Relaxed point defects in AlMn2Co3 (P-3m1)

Each is one defect in a periodic cell, named by the atoms that it adds and removes. Nearby atoms may have rearranged, and its site needn't be the most stable one. Unless it was free, the lattice is the bulk crystal's, which may come from another functional.

One Mn vacancy (Al12Co36Mn23, net moment 102 μB), relaxed in r2SCAN:
71
Lattice="8.0103 0 -4.9114 -4.0051 6.9371 -4.9114 4.0051 6.9371 4.9114" pbc="T T T"
Al 4.007 6.935 -9.815
Co 6.009 3.466 -7.354
Co 4.004 6.955 -7.338
Co 5.993 10.395 -7.338
Mn 2.002 5.782 -6.521
Mn 6.006 5.785 -6.525
Co 4.005 9.249 -6.541
Co 4.008 4.615 -5.764
Co 2.044 8.117 -5.772
Co 5.966 8.117 -5.772
Al 2.007 3.466 -4.909
Al 6.005 3.467 -4.904
Al 0.016 6.94 -4.917
Al 4.008 6.903 -4.884
Al 8 6.949 -4.917
Al 6.036 10.424 -4.884
Co 4.022 2.311 -4.061
Co -2.01 5.795 -4.061
Co 2.002 5.778 -4.054
Co 6.016 5.763 -4.057
Co 4.005 9.249 -4.125
Co 8.014 9.25 -4.054
Co -0.02 9.251 -4.057
Co 6.019 12.734 -4.057
Mn 6.037 1.174 -3.3
Mn -0.003 4.628 -3.308
Mn 4.007 4.619 -3.293
Mn 8.012 4.59 -3.3
Mn -2.033 8.109 -3.3
Mn 2 8.094 -3.295
Mn 6.009 8.09 -3.295
Mn 4.007 11.564 -3.295
Mn 8.014 11.566 -3.293
Co 4.014 0.005 -2.461
Co -0.009 6.942 -2.461
Co 4.005 6.937 -2.452
Co 8.011 6.927 -2.461
Co 2.003 10.406 -2.452
Co 6.008 10.405 -2.452
Co 2 3.469 -2.443
Co 6.024 3.46 -2.427
Mn 0 2.312 -1.646
Mn 4.009 2.312 -1.613
Mn 1.999 5.786 -1.614
Mn 6.01 5.781 -1.61
Mn 10.01 5.777 -1.613
Mn -0.001 9.248 -1.61
Mn 4.005 9.249 -1.623
Mn 8.007 9.243 -1.614
Mn 2.009 12.718 -1.614
Co 2.015 1.151 -0.87
Co -0.002 4.638 -0.87
Co 3.996 4.627 -0.853
Co 8.011 4.577 -0.86
Co 2.002 8.094 -0.854
Co 6.007 8.092 -0.854
Co 10.002 8.085 -0.87
Co 0.007 11.568 -0.853
Co 4.007 11.561 -0.854
Al 2.003 3.471 0.007
Al 5.978 3.483 0.028
Al 4.001 6.934 0.002
Al 8.005 6.922 -0.005
Al 2.003 10.41 0.002
Co 4.005 9.249 0.837
Co 1.994 5.767 0.85
Co 6.006 5.783 0.857
Mn 3.999 4.626 1.618
Mn 2.001 8.088 1.603
Mn 6.012 8.094 1.603
Co 4.007 6.939 2.468

One Co vacancy (Al12Co35Mn24, net moment 102.8 μB), relaxed in r2SCAN:
71
Lattice="8.0103 0 -4.9114 -4.0051 6.9371 -4.9114 4.0051 6.9371 4.9114" pbc="T T T"
Co 6.01 3.466 -7.356
Co 4.001 6.907 -7.372
Mn 1.994 5.779 -6.523
Mn 6.006 5.781 -6.525
Mn 4.005 9.249 -6.486
Co 3.997 4.626 -5.763
Co 2.003 8.093 -5.767
Co 6.008 8.093 -5.767
Al 2.001 3.469 -4.91
Al 5.979 3.486 -4.926
Al 0.009 6.929 -4.91
Al 4.006 6.933 -4.904
Al 1.999 10.407 -4.904
Al 6.011 10.408 -4.904
Co 4.014 2.319 -4.064
Co -2.012 5.785 -4.064
Co 2.002 5.782 -4.058
Co 6.01 5.772 -4.061
Co 4.005 9.249 -4.051
Co 8.01 9.249 -4.058
Co -0.009 9.252 -4.061
Co 6.015 12.724 -4.061
Mn 5.979 1.143 -3.279
Mn 0 4.622 -3.302
Mn 3.995 4.633 -3.299
Mn 8.013 4.656 -3.279
Mn -1.977 8.075 -3.279
Mn 2.004 8.091 -3.297
Mn 6.009 8.095 -3.297
Mn 8.008 11.549 -3.299
Mn 4.003 11.562 -3.297
Co 5.984 3.487 -2.461
Co 0.009 6.931 -2.454
Co 4.008 6.942 -2.453
Co 8.011 6.949 -2.454
Co 2.005 10.401 -2.453
Co 6.002 10.406 -2.453
Co 1.999 3.468 -2.444
Mn 0 2.312 -1.623
Mn 4.006 2.313 -1.614
Mn 2.009 5.785 -1.616
Mn 6.01 5.789 -1.611
Mn 10.013 5.78 -1.614
Mn 0.006 9.243 -1.611
Mn 4.005 9.249 -1.61
Mn 8.004 9.253 -1.616
Mn 2.003 12.71 -1.616
Co 2.015 1.146 -0.854
Co 0.003 4.641 -0.854
Co 4.011 4.631 -0.852
Co 8.01 4.625 -0.856
Co 2.006 8.093 -0.852
Co 6.006 8.097 -0.852
Co 9.998 8.087 -0.854
Co 0.003 11.554 -0.852
Co 4.003 11.559 -0.852
Al 2.032 3.484 -0.015
Al 0.002 6.949 0.001
Al 4.006 6.938 0.001
Al 7.999 6.933 0.001
Al 2.003 10.404 0.001
Al -0.001 13.841 -0.015
Co 2.004 5.77 0.848
Co 4.005 9.249 0.847
Co 6.009 5.781 0.854
Mn 4.017 4.63 1.613
Mn 2.005 8.095 1.609
Mn 6.005 8.095 1.609
Co 2.03 3.48 2.451
Co 4.006 6.941 2.467
Co 8 6.932 2.457

One Al vacancy (Al11Co36Mn24, net moment 105.6 μB), relaxed in r2SCAN:
71
Lattice="8.0103 0 -4.9114 -4.0051 6.9371 -4.9114 4.0051 6.9371 4.9114" pbc="T T T"
Co 3.998 6.936 -7.422
Co 5.982 10.386 -7.362
Mn 2.002 5.78 -6.526
Mn 5.996 5.783 -6.526
Mn 3.99 9.241 -6.53
Co 4.001 4.62 -5.768
Co 1.994 8.094 -5.762
Co 6.007 8.11 -5.754
Al 6.003 3.466 -4.913
Al 0.001 6.94 -4.912
Al 4.002 6.933 -4.924
Al 8.007 6.921 -4.91
Al 5.988 10.409 -4.894
Co 8.001 2.242 -4.09
Co 3.995 2.315 -4.059
Co -2.042 5.816 -4.082
Co 1.999 5.78 -4.061
Co 6.001 5.778 -4.06
Co 4.003 9.241 -4.064
Co 8.008 9.221 -4.056
Co 0.001 9.255 -4.054
Co 6.039 12.754 -4.08
Mn 5.976 1.172 -3.275
Mn -0.007 4.63 -3.305
Mn 4 4.626 -3.304
Mn 8.003 4.611 -3.303
Mn -1.988 8.103 -3.28
Mn 2.002 8.085 -3.302
Mn 6.003 8.086 -3.293
Mn 4.007 11.564 -3.301
Mn 8.006 11.552 -3.319
Co 2 3.476 -2.461
Co 5.994 3.472 -2.456
Co 0.001 6.925 -2.457
Co 4.002 6.934 -2.457
Co 8.007 6.929 -2.455
Co 2.027 10.381 -2.455
Co 6.012 10.403 -2.466
Mn -0.005 2.345 -1.635
Mn 3.986 2.31 -1.608
Mn 2 5.782 -1.613
Mn 6.006 5.781 -1.612
Mn 10.021 5.774 -1.622
Mn 0.001 9.214 -1.632
Mn 4.015 9.245 -1.613
Mn 8.016 9.242 -1.608
Mn 1.987 12.709 -1.622
Co -0.006 4.629 -0.856
Co 4 4.626 -0.856
Co 8.016 4.618 -0.853
Co 6.006 8.091 -0.852
Co 3.994 11.56 -0.854
Co 1.952 1.132 -0.828
Co 2.001 8.11 -0.848
Co 10.053 8.067 -0.825
Al 1.994 3.466 -0.006
Al 6.008 3.469 -0.007
Al 4.001 6.942 0.003
Al 8 6.939 0
Al 2.016 10.41 0.012
Al 6.003 10.408 -0.005
Co -0.004 13.838 -0.022
Co 4.006 9.253 0.847
Co 1.999 5.778 0.856
Co 6.004 5.78 0.857
Mn 4.002 4.64 1.595
Mn 2.004 8.091 1.618
Mn 6.005 8.095 1.614
Co 1.993 10.411 2.443
Co 8.001 6.935 2.459
Co 4.003 6.964 2.509
